Relaxed structures: P42/mnm SnO2(100) on P-3m1 SnS2(0001)

4 cells of SnO2(100) on 5 of SnS2(0001), with [001] along [1-100]; the film is strained by −1.0% and −3.6% in the plane and +3.0% along its normal. The learned potential PET-MAD placed the film on the substrate, for up to three pairs of terminations. DFT then relaxed up to 6 Å on each side of the interface, with the rest of the substrate held and the rest of the film rigid, and the same atoms of each slab alone.

The interface (64 O, 40 S and 52 Sn atoms), relaxed in r2SCAN+rVV10:
156
Lattice="0 6.3461 0 -9.1599 -3.1731 0 0 0 56" pbc="T T F"
S -7.326 -2.113 6.76
S -9.158 1.06 6.76
S -5.494 1.06 6.76
S -1.83 1.06 6.76
S -3.662 4.234 6.76
Sn -9.158 -3.17 8.224
Sn -7.326 0.003 8.224
Sn -3.662 0.003 8.224
Sn -5.494 3.176 8.224
Sn -1.83 3.176 8.224
S -5.496 -1.055 9.687
S -7.328 2.118 9.687
S -3.664 2.118 9.687
S 0 2.118 9.687
S -1.832 5.291 9.687
S -7.328 -2.115 12.684
S -5.496 1.058 12.684
S -1.832 1.058 12.684
S -3.664 4.231 12.684
S 0 4.231 12.684
Sn -7.328 0 14.148
Sn -3.664 0 14.148
Sn 0 0 14.148
Sn -5.496 3.173 14.148
Sn -1.832 3.173 14.148
S -5.496 -1.058 15.612
S -7.328 2.115 15.612
S -3.664 2.115 15.612
S 0 2.115 15.612
S -1.832 5.288 15.612
S -7.328 -2.115 18.613
S -5.496 1.058 18.613
S -1.832 1.058 18.613
S -3.664 4.231 18.613
S 0 4.231 18.613
Sn -7.328 0 20.076
Sn -3.664 0 20.076
Sn 0 0 20.076
Sn -5.496 3.173 20.076
Sn -1.832 3.173 20.076
S -5.496 -1.058 21.54
S -7.328 2.115 21.54
S -3.664 2.115 21.54
S 0 2.115 21.54
S -1.832 5.288 21.54
S -7.311 -2.096 24.575
S -9.148 1.028 24.564
S -5.489 1.039 24.573
S -1.832 1.065 24.571
S -3.648 4.229 24.582
Sn -3.656 0 26.045
Sn -9.148 3.163 25.998
Sn -5.482 3.16 26.026
Sn -7.32 -0.001 26.064
Sn -1.818 3.164 26.054
S -9.159 -1.085 27.521
S -5.465 -1.076 27.516
S -7.331 2.111 27.467
S -3.679 2.103 27.506
S -1.79 5.28 27.473
O -7.02 0.505 30.025
O -2.448 0.512 30.029
O -7.019 3.679 30.025
O -2.44 3.672 30.024
Sn -6.346 -1.081 31.027
Sn -6.353 2.092 31.034
Sn -1.766 2.092 31.036
Sn -1.775 5.265 31.026
O -5.227 0.507 31.86
O -0.646 0.503 31.857
O -5.226 3.677 31.86
O -0.647 3.682 31.859
O -7.581 -1.081 32.632
O -7.581 2.092 32.636
O -2.999 2.092 32.639
O -3.003 5.265 32.631
Sn -8.578 -2.667 33.49
Sn -8.578 0.505 33.49
Sn -3.998 0.506 33.491
Sn -3.998 3.679 33.491
O -4.948 -1.081 34.387
O -4.949 2.092 34.387
O -0.368 2.092 34.386
O -0.367 5.266 34.387
O -7.235 0.505 35.03
O -2.655 0.505 35.03
O -7.235 3.679 35.029
O -2.655 3.679 35.031
Sn -6.297 -1.082 35.932
Sn -6.297 2.091 35.932
Sn -1.717 2.091 35.932
Sn -1.717 5.264 35.932
O -5.399 0.51 36.878
O -0.82 0.51 36.878
O -5.399 3.683 36.878
O -0.82 3.683 36.878
O -7.689 -1.077 37.436
O -3.109 -1.077 37.436
O -7.689 2.097 37.436
O -3.109 2.096 37.436
Sn -8.587 -2.668 38.38
Sn -8.587 0.505 38.38
Sn -4.007 0.505 38.38
Sn -4.007 3.678 38.38
O -4.907 -1.086 39.323
O -4.907 2.087 39.323
O -0.328 2.087 39.323
O -0.328 5.26 39.323
O -7.197 0.5 39.886
O -2.617 0.5 39.886
O -7.197 3.673 39.886
O -2.617 3.673 39.886
Sn -6.297 -1.082 40.828
Sn -6.297 2.091 40.828
Sn -1.717 2.091 40.828
Sn -1.717 5.264 40.828
O -5.399 0.51 41.773
O -0.82 0.51 41.773
O -5.399 3.683 41.773
O -0.82 3.683 41.773
O -7.689 -1.077 42.332
O -3.109 -1.077 42.332
O -7.689 2.097 42.332
O -3.109 2.096 42.332
Sn -8.587 -2.668 43.276
Sn -8.587 0.505 43.276
Sn -4.007 0.505 43.276
Sn -4.007 3.678 43.276
O -4.941 -1.081 44.18
O -4.941 2.092 44.18
O -0.361 2.092 44.18
O -0.361 5.265 44.18
O -7.233 0.505 44.819
O -2.653 0.505 44.819
O -7.233 3.678 44.819
O -2.653 3.678 44.819
Sn -6.287 -1.082 45.719
Sn -6.287 2.091 45.719
Sn -1.707 2.091 45.719
Sn -1.707 5.264 45.719
O -5.297 0.505 46.581
O -0.717 0.505 46.581
O -5.297 3.678 46.581
O -0.717 3.678 46.581
O -7.525 -1.082 47.34
O -7.525 2.091 47.34
O -2.945 2.091 47.34
O -2.945 5.265 47.34
Sn -8.637 -2.668 48.185
Sn -8.637 0.505 48.185
Sn -4.057 0.505 48.185
Sn -4.057 3.678 48.185
O -4.689 -1.082 49.212
O -4.689 2.091 49.212
O -0.108 2.091 49.212
O -0.108 5.264 49.212

The strained slab of P42/mnm SnO2(100) alone (64 O and 32 Sn atoms), relaxed in r2SCAN+rVV10:
96
Lattice="0 6.3461 0 -9.1599 -3.1731 0 0 0 33.6" pbc="T T F"
O -6.997 0.507 7.198
O -2.417 0.507 7.198
O -6.997 3.68 7.198
O -2.417 3.68 7.198
Sn -6.36 -1.079 8.223
Sn -6.36 2.093 8.223
Sn -1.78 2.094 8.223
Sn -1.78 5.267 8.223
O -5.241 0.507 9.066
O -0.661 0.507 9.066
O -5.242 3.68 9.066
O -0.661 3.68 9.066
O -7.594 -1.08 9.823
O -7.594 2.093 9.823
O -3.014 2.093 9.823
O -3.014 5.266 9.823
Sn -8.586 -2.666 10.686
Sn -8.586 0.507 10.686
Sn -4.006 0.507 10.686
Sn -4.006 3.68 10.686
O -4.95 -1.079 11.589
O -4.95 2.094 11.589
O -0.37 2.094 11.59
O -0.37 5.267 11.589
O -7.24 0.507 12.223
O -2.66 0.507 12.223
O -7.24 3.68 12.223
O -2.66 3.68 12.223
Sn -6.305 -1.08 13.128
Sn -6.305 2.093 13.128
Sn -1.725 2.093 13.128
Sn -1.725 5.266 13.128
O -5.407 0.511 14.073
O -0.827 0.511 14.073
O -5.407 3.684 14.073
O -0.827 3.684 14.073
O -7.697 -1.075 14.632
O -3.117 -1.075 14.632
O -7.697 2.098 14.632
O -3.117 2.098 14.632
Sn -8.595 -2.667 15.576
Sn -8.595 0.507 15.576
Sn -4.015 0.507 15.576
Sn -4.015 3.68 15.576
O -4.915 -1.084 16.519
O -4.915 2.088 16.519
O -0.335 2.088 16.519
O -0.335 5.262 16.519
O -7.205 0.502 17.082
O -2.625 0.502 17.082
O -7.205 3.675 17.082
O -2.625 3.675 17.082
Sn -6.305 -1.08 18.024
Sn -6.305 2.093 18.024
Sn -1.725 2.093 18.024
Sn -1.725 5.266 18.024
O -5.407 0.511 18.969
O -0.827 0.511 18.969
O -5.407 3.684 18.969
O -0.827 3.684 18.969
O -7.697 -1.075 19.528
O -3.117 -1.075 19.528
O -7.697 2.098 19.528
O -3.117 2.098 19.528
Sn -8.595 -2.667 20.472
Sn -8.595 0.507 20.472
Sn -4.015 0.507 20.472
Sn -4.015 3.68 20.472
O -4.948 -1.08 21.376
O -4.948 2.093 21.376
O -0.368 2.093 21.376
O -0.368 5.266 21.376
O -7.241 0.506 22.015
O -2.661 0.506 22.015
O -7.241 3.679 22.015
O -2.661 3.679 22.015
Sn -6.295 -1.081 22.915
Sn -6.295 2.092 22.915
Sn -1.715 2.092 22.915
Sn -1.715 5.265 22.915
O -5.305 0.507 23.777
O -0.725 0.507 23.777
O -5.305 3.68 23.777
O -0.725 3.68 23.777
O -7.533 -1.08 24.536
O -7.533 2.093 24.536
O -2.953 2.093 24.536
O -2.953 5.266 24.536
Sn -8.645 -2.667 25.381
Sn -8.645 0.506 25.381
Sn -4.065 0.506 25.381
Sn -4.065 3.679 25.381
O -4.696 -1.081 26.408
O -4.696 2.092 26.408
O -0.116 2.092 26.408
O -0.116 5.265 26.408
